Relaxed structures from a DFT study of these cases:
- an O vacancy near the interface of amorphous Al2O3 on amorphous In3GaZn2O8
- an O vacancy with added 2 F near the interface of amorphous Al2O3 on amorphous In3GaZn2O8

They can include metastable forms and reference structures, such as a clean host or a free molecule. Learned potentials proposed many of the starting structures, and made any amorphous part.

A periodic cell (Al52F2Ga10In30O157Zn20), relaxed in r2SCAN:
271
Lattice="11 0 0 0 11 0 0 0 26.1985" pbc="T T T"
O 0.346 10.073 0.212
O 7.545 9.475 0.251
In 8.245 3.52 0.402
In 2.556 3.747 0.642
O 5.552 7.161 0.632
Zn 6.949 0.239 0.826
Zn 3.608 0.342 0.784
O 9.229 5.185 1.013
Ga 5.733 5.268 1.051
In 3.476 7.455 1.108
In 9.403 9.119 1.087
O 5.977 3.192 1.156
O 1.326 7.735 1.169
O 3.855 5.22 1.42
In 0.091 6.036 1.423
Zn 0.05 2.43 1.628
O 9.183 2.245 1.718
O 3.276 9.676 1.741
O 3.292 2.044 1.913
Zn 1.342 9.725 1.962
O 1.042 3.983 2.278
O 5.846 0.114 2.434
O 9.438 7.498 2.409
O 0.863 0.798 2.566
O 8.847 10.536 2.567
Zn 8.456 5.734 2.716
In 5.328 2.125 2.798
O 6.525 5.631 2.759
O 3.947 7.265 3.173
Zn 4.119 5.188 3.421
Ga 10.32 0.106 3.508
Ga 2.335 1.557 3.471
Zn 8.868 2.743 3.539
O 0.564 6.518 3.616
O 0.232 9.447 3.622
In 4.288 9.469 3.568
O 7.16 1.98 3.933
O 9.438 4.519 4.019
Ga 10.184 7.74 4.118
O 4.702 3.527 4.21
O 6.151 8.937 4.222
In 7.263 10.714 4.151
O 3.552 0.389 4.265
In 0.642 4.443 4.324
Zn 2.308 7.128 4.278
O 10.047 1.518 4.607
In 6.403 6.893 4.567
O 2.65 5.299 4.825
O 1.769 2.588 4.89
O 8.528 7.14 5.008
O 2.933 8.732 5.203
Zn 1.165 9.498 5.364
In 6.317 2.886 5.629
O 8.847 10.179 5.56
O 6.845 5 5.679
O 10.834 8.107 5.894
Zn 4.302 0.531 6.034
O 6.34 0.52 5.98
In 8.95 5.009 6.066
In 3.146 3.901 6.191
O 0.099 4.851 6.317
O 5.146 6.932 6.263
In 9.169 1.05 6.475
Zn 1.177 1.597 6.522
O 4.519 2.393 6.626
O 8.147 2.959 6.734
In 8.867 8.425 6.833
O 1.169 10.664 6.847
Zn 0.372 6.578 7.075
In 3.861 8.266 7.094
Zn 5.86 5.484 7.316
O 10.623 1.956 7.55
O 4.287 10.326 7.587
O 2.119 2.855 7.729
O 9.341 6.448 7.656
O 1.752 7.777 7.862
O 7.139 8.794 7.938
In 6.406 10.813 8.003
O 4.16 4.735 8.072
Ga 0.893 9.479 8.2
O 8.348 0.563 8.381
In 3.991 2.572 8.712
In 7.802 2.785 8.837
O 10.14 9.172 8.794
O 5.949 1.746 8.936
O 6.835 4.815 8.899
In 0.391 3.044 9.098
O 4.308 8.045 9.178
Zn 8.631 5.613 9.271
O 9.459 3.867 9.696
Zn 2.287 7.524 9.816
In 6.567 8.173 9.828
O 1.757 9.698 9.821
In 3.884 10.115 9.798
O 3.247 1.104 10.002
In 4.793 5.26 10.034
In 9.284 0.066 10.157
O 6.013 10.185 10.207
Ga 10.144 8.046 10.346
O 10.831 1.385 10.419
O 1.852 3.756 10.389
O 8.503 7.195 10.429
O 0.539 6.919 10.606
Zn 1.48 0.469 10.679
O 4.629 3.305 10.733
O 7.969 1.673 10.871
Zn 5.999 1.843 10.959
O 6.018 6.59 11.027
O 3.209 6.336 11.073
O 9.832 9.509 11.523
Ga 2.999 2.771 11.58
In 9.291 2.925 11.832
In 1.44 5.334 11.844
O 3.67 9.51 11.938
Zn 7.731 6.345 12.18
O 2.11 1.308 12.331
Zn 5.51 10.374 12.334
O 10.874 4.006 12.424
In 4.519 7.467 12.358
O 7.917 4.448 12.605
O 5.357 1.224 12.662
O 6.218 8.682 12.701
O 2.905 4.085 12.868
O 10.031 1.408 13.329
Ga 9.871 8.911 13.294
F 5.484 5.943 13.477
O 8.607 7.549 13.514
Ga 0.853 1.446 13.624
In 2.446 9.475 13.63
O 0.587 8.385 13.727
O 0.921 5.668 14.016
O 3.291 7.549 14.015
Al 10.993 4.214 14.153
Zn 3.954 4.823 14.166
Ga 6.055 1.576 14.302
F 5.695 3.625 14.303
Al 7.633 4.125 14.312
O 7.725 2.347 14.539
In 7.081 8.635 14.574
O 1.316 10.949 14.588
O 0.941 2.876 14.768
O 9.38 9.9 14.815
O 6.424 10.666 14.775
Al 0.767 7.098 14.942
O 9.456 4.478 14.998
In 9.211 1.04 15.269
O 7.271 5.54 15.416
O 3.071 9.399 15.736
O 10.2 7.237 15.842
O 4.042 5.753 15.889
Al 8.963 5.948 15.942
Al 3.615 7.645 15.85
O 5.621 7.687 15.93
O 5.29 1.569 16.048
O 1.912 6.878 16.242
Al 9.754 8.938 16.303
Al 1.818 10.519 16.279
O 2.972 3.507 16.38
Al 5.762 5.859 16.387
Al 6.205 0.092 16.483
Al 1.254 2.65 16.534
O 8.059 8.462 16.607
O 10.406 2.057 16.735
Al 2.378 5.179 16.699
O 7.918 0.364 16.895
O 2.043 1.125 16.913
O 0.271 9.713 16.941
Al 4.515 2.877 16.992
O 0.62 4.32 17.064
O 5.707 4.193 17.242
Al 9.8 3.59 17.422
O 5.494 9.814 17.432
O 8.905 5.17 17.539
Al 6.535 8.256 17.498
O 8.043 2.9 17.837
O 3.846 7.74 17.868
O 6.618 6.415 17.963
Al 7.261 4.472 18.098
O 2.579 10.25 18.248
Al 7.942 1.263 18.407
Al 4.068 9.39 18.362
O 4.184 2.037 18.494
O 2.538 5.311 18.46
Al 2.529 1.135 18.738
Al 0.818 9.632 18.685
O 1.425 2.586 18.838
Al 2.687 6.968 18.955
Al 1.1 4.387 19.095
O 6.454 0.626 19.154
O 10.191 3.508 19.216
O 1.31 8.012 19.176
O 6.82 8.552 19.258
O 10.137 9.114 19.297
O 9.324 0.925 19.445
O 0.032 5.771 19.473
O 0.775 0.22 19.58
Al 10.887 1.874 19.572
Al 7.2 6.821 19.702
O 7.483 4.767 19.866
Al 10.649 7.457 19.927
Al 5.055 1.566 19.988
Al 9.422 5.058 19.969
O 8.91 6.828 20.052
O 4.518 9.376 20.153
Al 6.365 10.007 20.294
Al 9.469 10.372 20.294
O 3.326 0.896 20.439
O 3.408 6.807 20.559
O 1.824 4.332 20.917
O 5.911 6.415 20.876
O 5.902 2.856 20.978
O 7.952 10.23 21.084
O 0.43 1.917 21.308
Al 6.118 4.66 21.318
Al 4.807 7.788 21.304
O 5.559 0.385 21.391
Al 0.943 0.204 21.484
Al 3.774 10.492 21.501
O 0.128 7.448 21.644
O 2.058 9.832 21.567
O 9.812 4.656 21.653
Al 2.926 5.52 21.652
O 10.398 10.421 21.768
O 6.148 8.804 21.984
Al 1.365 3.115 22.105
O 4.346 4.595 22.212
Al 6.487 1.697 22.31
Al 1.679 8.168 22.405
Al 0.092 5.771 22.542
O 3.608 8.288 22.597
O 8.151 2.288 22.697
Al 7.535 9.585 22.67
O 7.162 4.861 22.833
O 1.872 6.321 22.82
O 2.752 2.426 23.02
Al 8.789 4.078 22.976
O 0.627 4.063 23.347
O 3.967 10.923 23.311
O 1.004 0.426 23.46
Al 4.128 3.419 23.522
O 8.953 8.906 23.494
Al 10.428 10.003 23.458
O 7.013 0.091 23.585
O 5.57 2.399 23.696
O 9.818 5.896 23.805
Al 2.64 0.874 23.898
O 0.721 8.81 23.879
O 4.972 6.429 24.1
Al 6.524 5.761 24.241
Al 4.113 7.901 24.223
Al 8.511 1.49 24.27
Al 9.22 7.383 24.44
Al 5.394 10.796 24.366
O 9.812 0.325 24.59
O 9.316 3.36 24.605
O 5.355 9.092 24.831
O 7.522 7.112 24.855
Al 0.04 3.871 24.973
O 3.99 3.397 25.305
Al 0.517 0.619 25.372
O 2.788 8.044 25.358
O 2.336 0.639 25.577
Al 5.664 2.584 25.6
O 6.57 4.602 25.58
Al 0.995 8.41 25.638
O 7.439 1.782 25.667
O 5.169 0.763 25.84
O 10.236 7.774 25.822
Al 6.52 8.209 25.84
O 0.439 2.347 25.867
O 0.999 4.967 25.977

A periodic cell (Al52F2Ga10In30O157Zn20), relaxed in HSE06:
271
Lattice="11 0 0 0 11 0 0 0 26.1985" pbc="T T T"
O 7.541 9.464 0.246
O 0.338 10.058 0.206
In 8.249 3.521 0.396
O 5.538 7.177 0.614
In 2.584 3.748 0.652
Zn 6.938 0.224 0.81
Zn 3.61 0.336 0.776
O 9.248 5.166 1.024
Ga 5.742 5.294 1.042
O 5.996 3.192 1.138
In 3.471 7.461 1.096
O 1.32 7.707 1.142
In 9.387 9.094 1.078
O 3.871 5.219 1.413
In 0.103 6.009 1.417
Zn 0.061 2.419 1.611
O 9.191 2.259 1.711
O 3.272 9.668 1.744
O 3.301 2.037 1.916
Zn 1.336 9.714 1.95
O 1.056 3.974 2.277
O 5.853 0.129 2.429
O 9.454 7.49 2.398
O 0.867 0.795 2.568
O 8.853 10.508 2.567
O 6.529 5.662 2.749
Zn 8.467 5.727 2.719
In 5.357 2.13 2.771
O 3.922 7.26 3.151
Zn 4.121 5.167 3.417
Ga 10.325 0.093 3.491
Ga 2.344 1.545 3.473
Zn 8.878 2.714 3.541
O 0.563 6.499 3.606
O 0.24 9.44 3.621
In 4.261 9.446 3.575
O 7.162 1.965 3.94
O 9.439 4.498 4.021
Ga 10.192 7.732 4.104
O 4.726 3.502 4.181
O 6.131 8.938 4.199
In 7.253 10.707 4.151
O 3.519 0.348 4.279
In 0.643 4.434 4.315
Zn 2.31 7.096 4.276
O 10.04 1.479 4.612
In 6.417 6.903 4.569
O 2.662 5.267 4.83
O 1.768 2.578 4.886
O 8.524 7.143 4.988
O 2.923 8.699 5.21
Zn 1.165 9.486 5.373
In 6.312 2.885 5.612
O 8.809 10.178 5.583
O 6.848 4.993 5.671
O 10.815 8.103 5.882
Zn 4.317 0.531 6.027
O 6.34 0.519 5.984
In 8.947 4.988 6.053
In 3.115 3.885 6.214
O 0.092 4.859 6.289
O 5.164 6.941 6.257
In 9.156 1.045 6.48
Zn 1.158 1.591 6.526
O 4.518 2.404 6.617
O 8.124 2.947 6.733
In 8.856 8.413 6.815
O 1.139 10.654 6.854
Zn 0.347 6.58 7.067
In 3.862 8.254 7.084
Zn 5.853 5.468 7.304
O 10.599 1.998 7.522
O 9.315 6.431 7.631
O 4.308 10.302 7.571
O 2.117 2.834 7.745
O 1.742 7.77 7.854
O 7.152 8.799 7.938
In 6.414 10.809 7.998
O 4.155 4.721 8.072
Ga 0.881 9.466 8.204
O 8.347 0.564 8.395
In 3.998 2.551 8.706
In 7.795 2.784 8.832
O 10.136 9.156 8.796
O 5.953 1.74 8.946
O 6.822 4.805 8.897
In 0.371 3.018 9.105
O 4.307 8.03 9.151
Zn 8.617 5.604 9.26
O 9.445 3.851 9.696
Zn 2.255 7.533 9.816
In 6.548 8.153 9.795
O 1.766 9.678 9.81
In 3.886 10.089 9.769
O 3.266 1.065 9.959
In 4.761 5.263 10.025
In 9.277 0.081 10.17
O 5.999 10.149 10.199
Ga 10.111 8.053 10.35
O 10.856 1.343 10.379
O 1.804 3.784 10.385
O 8.479 7.187 10.423
O 0.507 6.931 10.621
Zn 1.518 0.464 10.671
O 4.588 3.309 10.721
O 7.975 1.687 10.878
Zn 5.985 1.854 10.966
O 5.984 6.596 11.007
O 3.187 6.343 11.06
O 9.797 9.514 11.526
Ga 2.955 2.839 11.581
In 1.397 5.361 11.842
In 9.262 2.948 11.854
O 3.64 9.5 11.938
Zn 7.702 6.367 12.191
O 2.107 1.361 12.309
Zn 5.485 10.355 12.305
O 10.863 3.995 12.428
In 4.495 7.463 12.35
O 7.915 4.464 12.629
O 5.396 1.204 12.67
O 6.17 8.669 12.741
O 2.882 4.145 12.862
O 10.045 1.433 13.346
Ga 9.857 8.929 13.304
F 5.48 5.942 13.461
O 8.58 7.588 13.521
Ga 0.868 1.465 13.626
In 2.444 9.452 13.645
O 0.573 8.403 13.747
O 0.862 5.694 13.988
O 3.289 7.538 14.02
Al 10.983 4.215 14.154
Zn 3.964 4.829 14.169
Ga 6.068 1.549 14.316
F 5.7 3.625 14.317
Al 7.624 4.122 14.328
O 7.726 2.345 14.539
In 7.052 8.638 14.59
O 1.362 10.966 14.573
O 0.954 2.895 14.774
O 9.397 9.928 14.823
O 6.433 10.664 14.809
Al 0.748 7.101 14.946
O 9.453 4.474 15.013
In 9.215 1.055 15.274
O 7.27 5.535 15.434
O 3.056 9.38 15.742
O 10.183 7.243 15.848
O 4.044 5.748 15.903
Al 3.603 7.631 15.857
O 5.617 7.679 15.945
Al 8.963 5.942 15.952
O 5.302 1.57 16.061
O 1.903 6.853 16.23
Al 9.746 8.95 16.297
Al 1.818 10.521 16.275
O 2.978 3.504 16.393
Al 5.761 5.858 16.404
Al 6.219 0.098 16.515
Al 1.256 2.653 16.541
O 8.049 8.486 16.602
O 10.407 2.068 16.727
Al 2.383 5.171 16.714
O 7.931 0.382 16.904
O 2.037 1.125 16.916
O 0.271 9.714 16.937
Al 4.522 2.877 17.002
O 0.627 4.319 17.074
O 5.711 4.194 17.258
Al 9.808 3.593 17.429
O 5.494 9.81 17.439
O 8.915 5.172 17.549
Al 6.535 8.255 17.502
O 8.054 2.91 17.848
O 3.832 7.736 17.868
O 6.627 6.414 17.967
Al 7.268 4.479 18.103
O 2.579 10.253 18.245
Al 7.951 1.275 18.414
Al 4.062 9.385 18.356
O 4.185 2.035 18.498
O 2.534 5.312 18.47
Al 2.532 1.134 18.738
Al 0.819 9.633 18.679
O 1.428 2.585 18.84
Al 2.681 6.967 18.962
O 6.457 0.632 19.142
Al 1.095 4.386 19.096
O 10.204 3.512 19.22
O 1.309 8.015 19.175
O 6.812 8.543 19.259
O 10.142 9.116 19.293
O 9.333 0.933 19.445
O 0.035 5.774 19.474
O 0.775 0.218 19.58
Al 10.896 1.875 19.575
Al 7.202 6.816 19.706
O 7.485 4.775 19.869
Al 10.65 7.46 19.924
Al 5.059 1.564 19.988
Al 9.425 5.064 19.963
O 8.913 6.83 20.044
O 4.514 9.377 20.145
Al 6.363 10.004 20.287
Al 9.479 10.378 20.285
O 3.33 0.894 20.435
O 3.412 6.804 20.559
O 1.825 4.335 20.921
O 5.913 6.414 20.883
O 5.904 2.858 20.981
O 7.956 10.23 21.063
O 0.444 1.914 21.307
Al 6.121 4.66 21.326
Al 4.809 7.791 21.298
O 5.566 0.39 21.379
Al 0.947 0.201 21.48
Al 3.776 10.491 21.49
O 9.816 4.658 21.644
O 0.13 7.449 21.639
O 2.061 9.832 21.566
Al 2.927 5.521 21.655
O 10.399 10.424 21.761
O 6.147 8.817 21.965
Al 1.365 3.119 22.105
O 4.344 4.594 22.222
Al 6.497 1.7 22.31
Al 1.677 8.168 22.399
Al 0.089 5.772 22.528
O 3.607 8.286 22.588
O 8.153 2.309 22.702
Al 7.534 9.598 22.65
O 7.161 4.867 22.839
O 1.866 6.323 22.814
O 2.745 2.432 23.03
Al 8.802 4.115 22.988
O 0.619 4.065 23.343
O 3.968 10.931 23.293
Al 10.423 10.001 23.447
O 1.006 0.421 23.451
Al 4.131 3.412 23.524
O 8.946 8.913 23.473
O 7.01 0.098 23.562
O 5.568 2.391 23.695
O 9.79 5.899 23.772
Al 2.638 0.869 23.888
O 0.714 8.809 23.87
O 4.973 6.445 24.098
Al 6.52 5.771 24.24
Al 4.109 7.912 24.216
Al 8.533 1.517 24.264
Al 5.396 10.809 24.342
Al 9.212 7.391 24.415
O 9.813 0.326 24.572
O 9.328 3.365 24.609
O 7.518 7.126 24.837
O 5.351 9.107 24.812
Al 0.061 3.834 24.971
O 4.001 3.389 25.307
Al 0.522 0.594 25.356
O 2.786 8.049 25.352
O 2.339 0.613 25.562
Al 5.672 2.574 25.594
O 6.585 4.633 25.592
Al 0.985 8.405 25.627
O 7.447 1.79 25.651
O 5.177 0.757 25.83
O 10.224 7.78 25.798
Al 6.509 8.215 25.816
O 0.439 2.313 25.854
O 1.012 4.923 25.983
